Relaxed structures: amorphous Si58Y37Al5 oxynitride with 44% N

A learned potential made each cell by melting and quenching, and DFT then relaxed it at 0 K.

A cell of the glass, with its volume free (Al2N27O33Si24Y15), relaxed in r2SCAN+rVV10:
101
Lattice="10.7239 0 0 0 10.7239 0 0 0 10.7239" pbc="T T T"
Si 8.611 0.097 0.214
O 9.361 6.372 0.269
N 7.268 1.117 0.359
O 7.831 9.207 0.368
Al 9.088 4.691 0.469
O 4.458 8.38 0.515
N 4.739 5.519 0.881
Si 3.483 4.293 1.025
N 7.353 4.337 1.062
O 0.866 7.522 1.114
N 10.389 3.65 1.204
N 9.807 0.511 1.387
Y 2.527 8.998 1.492
O 4.176 2.893 1.67
Si 6.257 5.423 1.721
Si 7.447 8.49 1.808
Y 8.486 2.377 1.861
N 1.52 1.756 2.013
O 6.868 6.98 1.974
N 4.108 0.326 2.196
Si 0.969 3.474 2.162
N 2.254 4.557 2.154
Si 3.204 1.72 2.535
O 6.314 9.453 2.55
Si 0.331 0.425 2.605
O 8.718 8.614 2.78
N 1.035 9.698 3.062
O 6.002 5.024 3.3
Y 10.706 7.611 3.263
Si 4.913 10.081 3.297
O 7.326 1.71 3.454
O 3.795 8.908 3.609
Y 5.602 2.899 3.666
O 0.449 3.605 3.748
O 2.334 6.849 3.846
N 10.353 0.973 4.138
O 9.169 5.864 4.067
Y 7.957 10.484 4.094
N 3.359 2.419 4.152
Y 2.365 4.706 4.424
Y 6.992 6.705 4.518
Si 3.437 7.708 4.676
O 5.596 10.572 4.672
Si 10.635 2.467 4.837
O 4.929 7.189 5.042
O 7.815 8.601 5.327
N 9.154 3.154 5.392
Si 9.362 4.911 5.374
N 10.637 8.261 5.41
Y 0.986 10.169 5.495
O 2.991 0.319 5.831
Si 2.87 1.935 5.751
N 6.171 2.734 5.815
O 4.205 4.733 5.754
N 1.275 2.645 5.985
O 7.787 5.148 6.001
O 7.781 0.69 6.084
Si 7.774 2.346 6.145
N 0.148 5.169 6.137
O 2.781 7.843 6.185
Si 9.175 8.468 6.21
Si 5.014 3.615 6.677
Y 5.205 0.321 6.851
N 3.83 2.458 7.124
Si 0.844 3.949 7.118
O 9.128 7.204 7.233
Y 4.416 6.531 7.253
O 6.589 6.887 7.298
Y 0.723 7.184 7.323
N 9.311 9.837 7.267
Si 7.113 5.356 7.508
O 2.145 4.91 7.712
Si 8.215 0.345 7.92
N 8.079 2.219 7.869
N 1.209 9.798 7.887
N 5.729 4.475 7.955
N 0.04 3.313 8.418
N 6.779 10.264 8.427
O 8.337 4.868 8.484
O 3.939 10.183 8.543
Si 9.133 3.379 8.56
Si 10.411 9.731 8.632
Y 7.812 8.104 8.906
Si 2.374 10.434 8.932
O 2.103 1.369 9.024
Al 3.421 2.505 8.985
Si 2.362 5.341 9.347
N 3.483 6.592 9.326
N 9.454 0.275 9.42
N 10.231 8.263 9.412
O 0.871 6.006 9.613
O 4.86 1.823 9.681
Y 6.567 3.072 9.933
O 6.189 7.065 9.88
O 8.885 3.149 10.148
N 2.844 3.914 10.154
Y 0.378 1.933 10.364
Y 5.439 10.525 10.366
Si 4.694 6.928 10.493
Si 0.007 7.131 10.52
O 2.032 10.1 10.489

A cell of the glass, with its volume free (Al2N25O34Si23Y15), relaxed in r2SCAN+rVV10:
99
Lattice="10.7165 0 0 0 10.7165 0 0 0 10.7165" pbc="T T T"
N 5.208 0.993 0.033
Si 7.023 8.623 0.023
O 2.018 2.692 0.074
Si 4.581 10.055 0.108
O 8.384 2.781 0.18
O 5.164 5.17 0.389
N 8.972 5.414 0.451
O 6.249 7.413 0.851
Si 10.048 6.652 1.014
O 7.635 9.689 1.12
Si 8.42 4.004 1.215
N 4.341 3.149 1.418
O 0.19 1.297 1.489
Si 2.713 2.721 1.543
Si 4.848 1.457 1.626
N 0.594 5.737 1.712
O 1.602 9.251 1.747
N 4.455 9.61 1.719
Y 9.859 9.892 1.73
Si 5.325 4.475 1.897
O 3.049 1.18 1.982
O 6.986 4.106 2.038
O 9.687 7.748 2.163
N 9.656 3.597 2.483
Si 3.131 8.847 2.459
O 1.823 3.523 2.612
Si 10.011 1.899 2.701
N 3.241 7.164 2.686
N 5.865 1.241 2.892
Si 0.461 4.553 2.869
Y 6.369 9.697 3.037
N 8.813 0.768 3.155
N 4.868 5.045 3.369
Y 0.957 7.658 3.475
Si 4.458 6.696 3.79
N 5.911 7.662 4.031
O 10.711 9.845 4.044
N 2.799 9.245 4.15
Y 2.233 0.574 4.152
N 0.169 1.804 4.24
Y 7.79 3.752 4.336
Si 9.773 0.373 4.546
N 0.75 4.709 4.526
Al 5.536 1.403 4.628
O 7.919 5.769 4.622
Y 3.236 4.071 4.721
O 3.904 1.985 4.821
Si 7.056 7.038 5.08
O 6.362 10.565 5.18
Si 0.278 3.171 5.303
N 3.702 6.364 5.422
O 0.261 7.534 5.641
N 6.781 2.195 5.847
O 8.172 8.146 5.771
N 9.505 3.505 6.004
N 9.079 0.355 6.057
O 5.373 4.286 6.154
Si 7.395 0.568 6.303
Y 2.705 8.624 6.301
O 2.331 0.292 6.432
N 1.565 3.045 6.402
O 6.232 6.642 6.528
Si 4.769 5.799 6.63
Si 9.659 7.946 6.562
Y 0.624 5.527 6.865
Si 6.26 3.247 7.073
Si 1.883 1.63 7.294
O 4.491 9.131 7.263
O 9.445 6.526 7.367
Si 9.105 3.274 7.606
O 7.588 4.024 7.734
Al 9.832 0.237 7.842
Y 6.494 8.556 7.808
N 10.036 9.073 7.774
N 6.955 0.095 7.857
O 1.922 7.121 7.91
N 4.009 5.356 8.054
Y 4.611 0.349 8.227
O 0.682 1.036 8.255
O 8.961 1.83 8.329
O 3.039 1.945 8.387
O 5.547 2.613 8.352
O 10.055 4.262 8.544
Si 2.907 6.31 8.911
Y 8.207 5.874 9.057
O 6.153 6.503 9.13
Si 9.732 8.732 9.449
Y 3.962 3.552 9.57
O 2.017 5.097 9.597
N 8.147 8.129 9.582
N 5.759 9.313 9.856
O 3.219 10.163 9.892
Y 7.545 0.881 9.975
O 3.734 7.127 10.086
N 9.935 10.29 10.122
O 10.518 7.466 10.328
Y 1.368 0.399 10.426
Y 0.353 4.155 10.474
Si 5.266 6.681 10.464

A cell of the glass, with its volume free (Al2N27O33Si24Y15), relaxed in r2SCAN+rVV10:
101
Lattice="10.8045 0 0 0 10.8045 0 0 0 10.8045" pbc="T T T"
N 3.374 2.49 0.042
N 10.09 0.007 0.097
O 7.522 5.171 0.816
N 9.959 6.349 0.776
N 2.921 10.758 0.84
Si 6.83 0.683 0.908
N 1.027 8.809 0.949
Si 2.746 9.096 0.851
N 5.449 1.699 1.087
Y 10.096 2.326 1.316
Si 3.641 1.351 1.373
Si 10.469 9.75 1.415
O 6.353 10.04 1.434
N 1.365 3.851 1.462
Si 4.566 6.777 1.503
Y 1.107 6.243 1.69
O 9.121 8.845 1.712
N 3.826 8.269 1.83
O 7.999 1.211 1.968
O 6.069 7.184 2.06
Y 8.378 6.861 2.369
O 8.948 3.674 2.623
O 3.947 5.653 2.551
Al 5.408 9.014 2.552
N 3.108 1.96 2.818
O 10.579 10.683 2.765
Si 1.823 3.049 2.941
Y 6.933 3.132 2.882
O 0.381 2.44 3.414
O 10.232 5.893 3.436
O 1.391 7.606 3.437
O 6.845 8.852 3.727
Y 8.445 10.511 3.672
O 5.051 3.722 3.952
Si 3.891 4.834 3.961
O 4.446 9.916 4.008
N 2.264 4.242 4.106
Y 1.264 9.797 4.229
O 6.647 1.295 4.415
Si 0.205 7.007 4.37
Y 9.912 3.841 4.524
Y 4.397 1.567 4.676
N 10.033 8.392 4.679
N 7.663 3.603 5.132
Si 6.75 8.078 5.149
O 2.382 0.84 5.215
N 7.801 6.751 5.255
N 9.033 1.13 5.419
N 3.727 5.623 5.516
Si 2.035 5.074 5.616
Si 4.178 9.369 5.555
Si 7.558 1.977 5.697
N 0.767 6.151 5.698
O 2.667 8.832 5.774
N 5.238 7.993 5.865
Si 8.991 7.968 5.937
Al 7.447 5.103 6.137
O 7.723 9.144 6.069
N 0.411 10.38 6.42
Si 1.545 0.825 6.563
Si 4.627 6.57 6.628
N 4.721 10.553 6.634
Si 10.01 0.747 6.719
O 0.393 2.044 6.796
O 4.191 2.426 6.843
O 1.89 4.118 6.923
O 9.034 4.844 7.047
O 5.934 5.57 7.114
N 7.103 1.61 7.267
Y 1.246 7.852 7.318
N 9.597 7.663 7.417
Si 4.187 0.987 7.625
O 2.515 0.794 7.929
Si 9.474 6.114 8.008
N 3.58 6.722 7.978
Y 6.439 9.713 8.041
Y 3.694 4.267 8.089
O 9.637 0.861 8.343
Y 0.195 3.664 8.487
O 0.182 5.886 8.582
Si 6.625 1.926 8.783
O 0.683 9.018 8.957
N 5.087 0.973 9.084
O 5.631 7.997 9.081
O 8.308 9.545 9.234
N 5.836 3.394 9.407
N 8.466 6.13 9.365
Si 4.108 7.458 9.47
O 2.059 4.34 9.555
Si 8.925 0.182 9.679
Y 6.356 5.643 9.743
Y 1.42 10.796 9.855
Y 9.866 8.073 9.967
O 3.127 8.648 10.03
N 7.533 1.108 10.123
O 0.832 2.204 10.18
Si 4.919 2.274 10.327
O 9.564 3.776 10.382
N 4.361 6.267 10.696
Si 1.932 3.302 10.787
Si 8.985 5.247 10.778

A cell of the glass, with its volume free (Al2N25O32Si22Y15), relaxed in r2SCAN+rVV10:
96
Lattice="10.7561 0 0 0 10.7561 0 0 0 10.7561" pbc="T T T"
N 9.286 5.736 0.053
Y 8.299 9.963 0.192
Y 5.409 2.177 0.321
O 7.984 2.769 0.344
N 10.288 8.399 0.29
N 0.635 3.24 0.499
N 5.947 6.504 0.582
Si 4.817 10.198 0.737
Si 4.985 5.109 0.836
N 3.427 5.565 0.815
N 6.326 0.197 1.002
N 3.627 0.718 1.089
Si 1.885 6.003 1.148
Si 0.742 8.909 1.331
N 2.106 7.844 1.373
N 0.951 10.7 1.391
O 5.433 3.887 1.839
N 4.7 8.794 1.823
Al 8.618 2.12 1.867
Si 5.921 7.577 1.873
N 8.954 0.325 2.152
Si 0.717 3.494 2.164
Y 9.553 6.765 2.239
Si 2.388 0.531 2.281
N 0.899 5.221 2.344
N 7.435 8.24 2.377
Si 3.193 8.571 2.6
O 1.936 2.223 2.68
O 9.985 2.963 2.67
Si 10.427 10.521 2.712
N 10.652 8.802 2.852
O 7.534 2.257 3.284
N 2.703 10.008 3.342
Y 6.918 10.552 3.283
N 5.599 6.683 3.39
N 8.159 5.848 3.741
Y 6.319 4.052 3.836
Si 7.191 7.25 3.832
O 3.115 7.495 3.877
O 0.221 0.399 4.113
O 4.974 2.353 4.397
Si 4.267 6.461 4.421
O 3.951 4.897 4.488
Y 9.433 1.943 4.646
Y 2.803 3.061 4.819
Y 1.152 8.959 4.801
O 0.52 3.326 4.89
N 7.197 8.229 5.209
O 8.619 10.573 5.162
O 5.615 10.655 5.214
O 9.857 7.996 5.414
Si 8.618 9.023 5.629
Si 5.041 1.351 5.698
O 7.781 3.811 5.848
Y 8.979 5.824 5.789
O 4.749 6.875 5.96
N 3.514 1.49 6.352
O 1.865 7.434 6.406
Si 0.411 3.44 6.526
O 6.231 1.888 6.728
O 10.094 2.209 6.784
Y 5.606 9.011 6.77
O 10.548 4.904 6.861
O 0.974 9.712 6.897
Si 6.831 3.352 7.112
O 3.605 9.314 7.073
N 1.956 3.483 7.166
O 8.578 9.211 7.334
N 5.667 4.543 7.43
Si 4.911 6.079 7.427
Si 2.167 8.719 7.425
O 8.047 6.516 7.611
Y 10.299 0.323 7.756
Si 2.765 2.048 7.75
Y 1.501 5.902 7.918
O 5.643 7.279 8.297
Si 8.669 7.854 8.263
O 1.524 1.106 8.402
N 3.608 5.728 8.434
O 7.53 3.119 8.59
O 10.22 7.371 8.56
Al 4.331 4.084 8.784
O 2.058 8.145 8.922
N 3.697 2.433 9.181
O 9.851 3.612 9.29
N 9.08 0.827 9.528
Si 8.688 2.45 9.599
Y 7.212 5.743 9.616
O 7.914 8.121 9.644
Y 3.875 7.522 10.01
O 4.64 9.572 10.015
O 5.465 4.309 10.172
Si 10.373 6.988 10.18
N 0.97 5.872 10.29
Y 1.853 1.564 10.456
Si 10.54 4.5 10.503

A cell of the glass, with its volume free (Al2N26O33Si24Y14), relaxed in r2SCAN+rVV10:
99
Lattice="10.7635 0 0 0 10.7635 0 0 0 10.7635" pbc="T T T"
O 7.661 9.847 0.011
N 3.236 0.193 0.115
O 3.963 3.541 0.743
O 9.673 4.922 0.745
Y 7.022 1.215 0.782
O 7.755 3.248 0.78
N 5.151 8.866 0.796
Y 5.878 4.698 0.878
Y 9.938 7.089 1.071
Si 6.874 8.904 1.115
O 1.651 4.451 1.233
O 7.758 7.533 1.15
O 0.623 8.929 1.338
Si 3.221 0.679 1.75
O 10.079 2.547 1.651
Si 8.956 3.882 1.749
O 2.83 7.836 1.801
Si 2.805 3.474 1.922
N 2.132 1.941 2.124
Si 4.442 7.748 2.103
N 5.222 6.279 2.169
N 4.815 1.177 2.305
O 7.787 5.011 2.538
Si 1.789 8.916 2.494
N 6.961 9.471 2.719
O 8.558 0.783 2.756
O 6.362 3.092 2.948
N 2.599 10.342 2.977
Si 9.763 1.876 3.102
N 3.7 3.746 3.342
O 9.613 6.915 3.253
Si 4.892 2.511 3.393
O 8.962 3.367 3.426
Y 7.265 7.011 3.353
Si 8.078 10.246 3.736
Al 1.784 1.151 3.848
N 4.579 8.067 3.848
O 1.079 8.288 3.808
Y 5.054 10.302 3.914
Si 7.395 3.948 3.961
Y 4.215 5.646 4.32
Si 10.308 7.954 4.281
N 10.762 1.391 4.353
N 9.309 9.307 4.38
N 6.424 5.152 4.743
N 7.182 0.112 5.056
N 5.15 2.048 5.081
O 7.662 2.917 5.281
N 2.472 1.715 5.53
O 10.302 4.683 5.605
Si 4.266 8.128 5.565
Si 6.756 1.639 5.667
O 8.247 6.55 5.892
N 10.658 7.38 5.883
N 2.869 7.253 6.03
N 4.494 9.73 6.041
Si 3.819 2.592 6.058
Y 0.473 2.856 6.087
Si 6.714 5.987 6.183
Y 10.084 10.324 6.239
N 5.541 7.201 6.34
O 3.648 4.207 6.354
Si 9.756 5.979 6.393
Si 1.388 7.903 6.605
N 1.198 9.532 7.033
Y 6.428 9.363 7.154
Y 3.017 10.675 7.309
N 6.906 1.489 7.389
O 4.292 1.965 7.633
N 9.878 1.824 7.679
O 6.81 5.28 7.665
Y 3.424 5.931 7.922
N 8.526 10.111 7.946
N 9.754 5.635 8.071
O 1.338 7.048 8.086
Si 8.417 1.017 8.2
O 1.734 1.794 8.298
Si 5.645 1.349 8.5
O 7.136 7.81 8.793
Si 10.677 6.739 8.916
Si 0.265 1.769 8.997
Si 6.547 6.284 8.987
N 5.28 10.514 8.95
O 3.234 8.897 9.281
O 2.445 4.413 9.37
O 4.994 6.141 9.393
Al 8.462 8.956 9.367
Y 8.741 3.955 9.47
O 8.191 1.646 9.673
N 10.022 8.089 9.687
O 5.602 2.283 9.838
Y 3.356 2.368 9.805
O 0.205 3.274 9.839
O 0.119 0.517 9.953
Y 1.167 9.453 10.006
O 7.336 5.458 10.125
Si 4.301 9.75 10.206
O 0.652 6.045 10.25
Si 1.202 4.524 10.428

A cell of the glass, with its volume free (Al2N25O32Si22Y15), relaxed in r2SCAN+rVV10:
96
Lattice="10.6873 0 0 0 10.6873 0 0 0 10.6873" pbc="T T T"
Y 10.326 4.006 0.148
Si 2.858 4.786 0.332
Si 0.696 0.327 0.483
N 3.415 3.196 0.525
O 10.002 6.257 0.581
O 2.783 7.732 0.74
N 7.998 10.535 0.657
O 5.47 1.489 0.794
N 2.524 0.552 0.959
N 7.326 6.251 1.354
Si 2.846 2.104 1.737
Si 8.925 6.726 1.675
O 2.532 5.415 1.831
N 6.133 8.871 1.784
O 6.249 3.735 1.924
N 10.665 0.13 2.04
Y 8.803 1.525 2.018
O 8.914 8.341 2.028
Si 7.714 9.472 1.976
Si 3.162 6.911 2.112
O 9.559 3.72 2.224
O 4.781 6.516 2.173
Si 6.239 7.243 2.217
Si 5.652 2.271 2.357
N 1.379 2.556 2.496
N 4.066 2.001 2.97
O 9.239 6.143 3.13
Si 0.675 1.03 3.232
Si 0.117 3.42 3.34
N 6.878 1.676 3.373
Y 3.692 10.087 3.435
Y 7.512 4.764 3.484
N 2.993 7.776 3.545
O 7.913 10.01 3.558
O 6.738 7.055 3.811
N 10.077 1.951 4.009
N 1.951 0.582 4.205
N 0.894 4.394 4.408
Si 6.902 0.387 4.495
Y 9.001 7.88 4.669
Y 2.794 2.74 4.762
O 5.433 10.382 4.808
O 5.607 4.709 4.931
Y 4.805 6.784 4.965
N 0.43 7.265 4.986
Si 2.052 7.692 5.051
Si 0.159 5.606 5.339
O 9.128 5.543 5.436
Al 9.536 1.407 5.697
N 2.59 9.172 5.744
O 2.839 6.417 5.819
Si 1.697 10.643 5.807
N 7.832 0.64 5.917
N 0.12 0.23 6.284
Si 5.462 4.208 6.502
N 2.798 0.969 6.694
N 4.055 3.321 6.734
O 5.442 7.998 6.686
N 8.402 8.664 6.842
O 0.528 5.168 6.897
O 6.916 3.699 6.959
O 9.436 2.614 7.063
Y 4.361 9.927 7.138
O 5.032 5.619 7.324
Si 7.943 10.226 7.265
Y 9.073 4.819 7.506
Si 3.227 2.21 7.74
Y 2.514 5.271 7.766
Si 5.893 6.97 7.883
O 6.423 10.457 8.024
N 7.456 6.357 8.093
Y 0.285 1.392 8.173
O 1.9 3.031 8.246
Si 8.549 7.657 8.191
Y 7.484 2.175 8.384
O 9.974 6.935 8.469
N 8.871 0.278 8.609
O 2.384 7.228 8.729
N 3.972 1.454 9.146
N 5.508 7.412 9.45
O 1.5 0.136 9.521
N 3.899 9.5 9.537
O 5.833 3.287 9.576
O 8.596 3.841 9.558
O 8.229 8.564 9.6
Al 3.71 7.613 9.827
Si 3.072 0.172 9.986
Y 0.69 7.481 10.015
Si 8.958 10.017 10.017
O 1.468 5.007 10.159
Y 6.42 5.327 10.205
O 3.995 5.549 10.163
Y 6.042 9.499 10.168
Si 4.706 2.435 10.339
O 10.476 9.589 10.507
O 10.534 1.722 10.651
